Relaxed structures: ScPtLi2

In ScPtLi2 at 10 GPa, every Li atom was replaced by Co, Cu, Rh or Ag. Each began in the structure of ScPtLi2, and the atoms and the lattice relaxed at 10 GPa within its symmetry.

ScPtCo2 (P4/mmm), at 10 GPa, spin-polarized, relaxed in r2SCAN:
{"group": "P4/mmm", "cell": {"a": 3.661, "c": 3.991}, "sites": [["Co", "2e", 0, 0.5, 0.5], ["Pt", "1c", 0.5, 0.5, 0], ["Sc", "1a", 0, 0, 0]]}

ScPtCo2 (P4/mmm), at 10 GPa, spin-polarized, relaxed in PBEsol (doubtful: it relaxed to a cell whose proportions differ from the given one's by over 8%):
{"group": "P4/mmm", "cell": {"a": 3.716, "c": 3.708}, "sites": [["Co", "2e", 0, 0.5, 0.5], ["Pt", "1c", 0.5, 0.5, 0], ["Sc", "1a", 0, 0, 0]]}

ScPtCo2 (P4/mmm), at 10 GPa, spin-polarized, relaxed in HSE06:
{"group": "P4/mmm", "cell": {"a": 3.648, "c": 4.133}, "sites": [["Co", "2e", 0, 0.5, 0.5], ["Pt", "1c", 0.5, 0.5, 0], ["Sc", "1a", 0, 0, 0]]}

ScPtCu2 (P4/mmm), at 10 GPa, relaxed in r2SCAN:
{"group": "P4/mmm", "cell": {"a": 3.774, "c": 3.87}, "sites": [["Cu", "2e", 0, 0.5, 0.5], ["Pt", "1c", 0.5, 0.5, 0], ["Sc", "1a", 0, 0, 0]]}

ScPtCu2 (P4/mmm), at 10 GPa, relaxed in PBEsol:
{"group": "P4/mmm", "cell": {"a": 3.758, "c": 3.83}, "sites": [["Cu", "2e", 0, 0.5, 0.5], ["Pt", "1c", 0.5, 0.5, 0], ["Sc", "1a", 0, 0, 0]]}

ScPtCu2 (P4/mmm), at 10 GPa, relaxed in HSE06:
{"group": "P4/mmm", "cell": {"a": 3.745, "c": 4.002}, "sites": [["Cu", "2e", 0, 0.5, 0.5], ["Pt", "1c", 0.5, 0.5, 0], ["Sc", "1a", 0, 0, 0]]}

ScPtRh2 (P4/mmm), at 10 GPa, relaxed in r2SCAN:
{"group": "P4/mmm", "cell": {"a": 3.886, "c": 3.827}, "sites": [["Pt", "1c", 0.5, 0.5, 0], ["Rh", "2e", 0, 0.5, 0.5], ["Sc", "1a", 0, 0, 0]]}

ScPtRh2 (P4/mmm), at 10 GPa, relaxed in PBEsol:
{"group": "P4/mmm", "cell": {"a": 3.862, "c": 3.806}, "sites": [["Pt", "1c", 0.5, 0.5, 0], ["Rh", "2e", 0, 0.5, 0.5], ["Sc", "1a", 0, 0, 0]]}

ScPtRh2 (P4/mmm), at 10 GPa, relaxed in HSE06:
{"group": "P4/mmm", "cell": {"a": 3.885, "c": 3.797}, "sites": [["Pt", "1c", 0.5, 0.5, 0], ["Rh", "2e", 0, 0.5, 0.5], ["Sc", "1a", 0, 0, 0]]}

ScPtAg2 (P4/mmm), at 10 GPa, relaxed in r2SCAN:
{"group": "P4/mmm", "cell": {"a": 3.853, "c": 4.381}, "sites": [["Ag", "2e", 0, 0.5, 0.5], ["Pt", "1c", 0.5, 0.5, 0], ["Sc", "1a", 0, 0, 0]]}

ScPtAg2 (P4/mmm), at 10 GPa, relaxed in PBEsol:
{"group": "P4/mmm", "cell": {"a": 3.842, "c": 4.297}, "sites": [["Ag", "2e", 0, 0.5, 0.5], ["Pt", "1c", 0.5, 0.5, 0], ["Sc", "1a", 0, 0, 0]]}

ScPtAg2 (P4/mmm), at 10 GPa, relaxed in HSE06:
{"group": "P4/mmm", "cell": {"a": 3.853, "c": 4.417}, "sites": [["Ag", "2e", 0, 0.5, 0.5], ["Pt", "1c", 0.5, 0.5, 0], ["Sc", "1a", 0, 0, 0]]}
